Relaxed structures from a DFT study of the reaction SiH2* → Si* + H2(g) (elimination from an adsorbed fragment; the group's H leaves with one of its own H atoms) bridging neighbouring atoms of two dimers in one row (Si and Si) on otherwise clean Si(001)-2×1

They can include metastable forms and reference structures, such as a clean host or a free molecule. Learned potentials proposed many of the starting structures, and made any amorphous part.

A slab (H37Si113, net moment 1 μB), relaxed in r2SCAN+rVV10 with the first 64 atoms held:
150
Lattice="15.3748 0 0 0 15.3748 0 0 0 25" pbc="T T F"
H 1.922 0.789 6
H 5.766 0.789 6
H 9.609 0.789 6
H 13.453 0.789 6
H 1.922 3.055 6
H 5.766 3.055 6
H 9.609 3.055 6
H 13.453 3.055 6
H 1.922 4.633 6
H 5.766 4.633 6
H 9.609 4.633 6
H 13.453 4.633 6
H 1.922 6.899 6
H 5.766 6.899 6
H 9.609 6.899 6
H 13.453 6.899 6
H 1.922 8.476 6
H 5.766 8.476 6
H 9.609 8.476 6
H 13.453 8.476 6
H 1.922 10.742 6
H 5.766 10.742 6
H 9.609 10.742 6
H 13.453 10.742 6
H 1.922 12.32 6
H 5.766 12.32 6
H 9.609 12.32 6
H 13.453 12.32 6
H 1.922 14.586 6
H 5.766 14.586 6
H 9.609 14.586 6
H 13.453 14.586 6
Si 1.922 1.922 6.968
Si 5.766 1.922 6.968
Si 9.609 1.922 6.968
Si 13.453 1.922 6.968
Si 1.922 5.766 6.968
Si 5.766 5.766 6.968
Si 9.609 5.766 6.968
Si 13.453 5.766 6.968
Si 1.922 9.609 6.968
Si 5.766 9.609 6.968
Si 9.609 9.609 6.968
Si 13.453 9.609 6.968
Si 1.922 13.453 6.968
Si 5.766 13.453 6.968
Si 9.609 13.453 6.968
Si 13.453 13.453 6.968
Si 0 1.922 8.327
Si 3.844 1.922 8.327
Si 7.687 1.922 8.327
Si 11.531 1.922 8.327
Si 0 5.766 8.327
Si 3.844 5.766 8.327
Si 7.687 5.766 8.327
Si 11.531 5.766 8.327
Si 0 9.609 8.327
Si 3.844 9.609 8.327
Si 7.687 9.609 8.327
Si 11.531 9.609 8.327
Si 0 13.453 8.327
Si 3.844 13.453 8.327
Si 7.687 13.453 8.327
Si 11.531 13.453 8.327
Si 3.862 -0.001 9.69
Si 15.325 0.002 9.684
Si 3.892 3.844 9.687
Si 7.667 3.845 9.693
Si 11.577 3.849 9.701
Si 15.353 3.843 9.688
Si 3.849 7.682 9.67
Si 7.637 7.689 9.678
Si 11.575 7.683 9.675
Si 15.335 7.684 9.678
Si 3.878 11.538 9.669
Si 7.661 11.531 9.675
Si 11.599 11.533 9.677
Si 15.365 11.533 9.678
Si 7.632 15.372 9.694
Si 11.544 15.37 9.698
Si 9.606 7.669 10.925
Si 9.632 11.542 10.925
Si 1.9 0.003 10.957
Si 1.94 3.842 10.956
Si 9.617 3.851 10.982
Si 1.905 7.685 10.958
Si 1.942 11.537 10.955
Si 9.578 15.362 10.981
Si 13.435 0.011 11.137
Si 5.787 3.838 11.141
Si 13.474 3.842 11.148
Si 5.73 7.67 11.102
Si 13.454 7.673 11.129
Si 13.49 11.539 11.127
Si 5.766 11.558 11.102
Si 5.743 0 11.15
Si 9.744 9.604 12.197
Si 1.925 1.923 12.282
Si 9.602 1.917 12.308
Si 1.918 5.763 12.277
Si 9.618 5.791 12.302
Si 1.942 9.613 12.269
Si 9.58 13.42 12.301
Si 1.924 13.456 12.278
Si 5.685 9.613 12.442
Si 5.725 5.772 12.538
Si 13.532 9.608 12.506
Si 13.488 13.46 12.532
Si 5.752 1.923 12.559
Si 13.46 1.922 12.563
Si 13.462 5.761 12.556
Si 5.746 13.446 12.557
Si 7.79 9.613 13.494
Si 11.514 9.606 13.731
Si 0.115 1.819 13.808
Si 7.775 1.819 13.819
Si 3.732 2.028 13.814
Si 11.431 2.028 13.826
Si 3.721 5.65 13.81
Si 11.422 5.705 13.8
Si 7.744 5.814 13.804
Si 0.112 5.865 13.807
Si 0.144 9.506 13.802
Si 3.742 9.716 13.808
Si 3.728 13.352 13.808
Si 11.45 13.43 13.757
Si 7.769 13.509 13.833
Si 0.121 13.564 13.813
Si 2.867 0.003 14.545
Si 0.988 3.842 14.538
Si 2.872 7.685 14.524
Si 1.001 11.537 14.528
Si 10.511 0.025 14.571
Si 8.689 3.823 14.594
Si 10.915 7.697 14.949
Si 8.53 7.777 14.878
Si 8.469 11.473 14.855
Si 10.852 11.496 14.956
Si 10.916 3.872 15.234
Si 8.287 15.357 15.249
Si 0.642 0.005 15.266
Si 3.211 3.84 15.275
Si 0.651 7.687 15.255
Si 3.225 11.535 15.266
H 6.114 9.582 15.969
Si 7.614 9.611 16.007
H 11.357 7.75 16.372
H 11.315 11.481 16.373
H 7.201 9.266 19.26
H 6.478 9.283 19.428

A slab (H34Si113), relaxed in r2SCAN+rVV10 with the first 64 atoms held:
147
Lattice="15.3748 0 0 0 15.3748 0 0 0 25" pbc="T T F"
H 1.922 0.789 6
H 5.766 0.789 6
H 9.609 0.789 6
H 13.453 0.789 6
H 1.922 3.055 6
H 5.766 3.055 6
H 9.609 3.055 6
H 13.453 3.055 6
H 1.922 4.633 6
H 5.766 4.633 6
H 9.609 4.633 6
H 13.453 4.633 6
H 1.922 6.899 6
H 5.766 6.899 6
H 9.609 6.899 6
H 13.453 6.899 6
H 1.922 8.476 6
H 5.766 8.476 6
H 9.609 8.476 6
H 13.453 8.476 6
H 1.922 10.742 6
H 5.766 10.742 6
H 9.609 10.742 6
H 13.453 10.742 6
H 1.922 12.32 6
H 5.766 12.32 6
H 9.609 12.32 6
H 13.453 12.32 6
H 1.922 14.586 6
H 5.766 14.586 6
H 9.609 14.586 6
H 13.453 14.586 6
Si 1.922 1.922 6.968
Si 5.766 1.922 6.968
Si 9.609 1.922 6.968
Si 13.453 1.922 6.968
Si 1.922 5.766 6.968
Si 5.766 5.766 6.968
Si 9.609 5.766 6.968
Si 13.453 5.766 6.968
Si 1.922 9.609 6.968
Si 5.766 9.609 6.968
Si 9.609 9.609 6.968
Si 13.453 9.609 6.968
Si 1.922 13.453 6.968
Si 5.766 13.453 6.968
Si 9.609 13.453 6.968
Si 13.453 13.453 6.968
Si 0 1.922 8.327
Si 3.844 1.922 8.327
Si 7.687 1.922 8.327
Si 11.531 1.922 8.327
Si 0 5.766 8.327
Si 3.844 5.766 8.327
Si 7.687 5.766 8.327
Si 11.531 5.766 8.327
Si 0 9.609 8.327
Si 3.844 9.609 8.327
Si 7.687 9.609 8.327
Si 11.531 9.609 8.327
Si 0 13.453 8.327
Si 3.844 13.453 8.327
Si 7.687 13.453 8.327
Si 11.531 13.453 8.327
Si 15.318 0.002 9.677
Si 3.912 3.846 9.687
Si 7.671 3.846 9.69
Si 15.355 3.843 9.686
Si 11.574 3.851 9.701
Si 3.848 7.677 9.667
Si 7.644 7.688 9.684
Si 11.555 7.684 9.684
Si 15.32 7.683 9.674
Si 3.888 11.543 9.66
Si 7.674 11.532 9.68
Si 11.585 11.532 9.685
Si 15.361 11.534 9.679
Si 3.874 15.372 9.695
Si 7.633 15.37 9.693
Si 11.535 15.369 9.698
Si 1.896 0.002 10.939
Si 1.953 3.843 10.938
Si 1.894 7.686 10.94
Si 1.951 11.534 10.938
Si 9.617 3.861 10.985
Si 9.599 7.683 10.961
Si 9.633 11.531 10.958
Si 9.572 15.348 10.985
Si 13.432 0.01 11.13
Si 13.477 3.843 11.145
Si 5.727 7.659 11.092
Si 13.443 7.675 11.127
Si 13.485 11.537 11.127
Si 5.767 11.568 11.088
Si 5.801 3.847 11.153
Si 5.754 15.364 11.164
Si 1.924 1.923 12.267
Si 9.597 1.917 12.284
Si 1.926 5.763 12.266
Si 9.609 5.793 12.33
Si 1.946 9.61 12.262
Si 9.685 9.607 12.27
Si 9.56 13.416 12.329
Si 1.928 13.455 12.266
Si 5.695 9.616 12.395
Si 13.521 9.606 12.508
Si 13.484 13.464 12.528
Si 5.772 1.922 12.561
Si 13.452 1.921 12.555
Si 5.769 5.779 12.561
Si 13.462 5.763 12.554
Si 5.785 13.434 12.581
Si 7.718 9.622 13.544
Si 0.11 1.818 13.804
Si 7.794 1.819 13.826
Si 3.739 2.03 13.803
Si 11.419 2.019 13.805
Si 3.74 5.655 13.799
Si 11.436 5.692 13.808
Si 0.117 5.878 13.805
Si 0.14 9.501 13.793
Si 11.52 9.603 13.753
Si 3.77 9.717 13.789
Si 3.742 13.341 13.8
Si 11.461 13.425 13.77
Si 0.119 13.564 13.805
Si 7.771 5.898 13.878
Si 7.793 13.426 13.904
Si 0.999 3.847 14.537
Si 2.879 7.693 14.527
Si 1.012 11.533 14.528
Si 2.862 15.371 14.539
Si 10.503 0.014 14.556
Si 8.692 3.853 14.573
Si 10.876 7.684 14.894
Si 10.815 11.498 14.917
Si 8.515 7.866 15.025
Si 8.445 11.394 15.013
Si 10.914 3.851 15.22
Si 0.637 0.004 15.261
Si 3.224 3.844 15.267
Si 0.654 7.694 15.261
Si 3.239 11.523 15.254
Si 8.295 15.346 15.253
Si 7.173 9.599 15.9
H 7.929 9.325 19.51
H 7.197 9.363 19.628
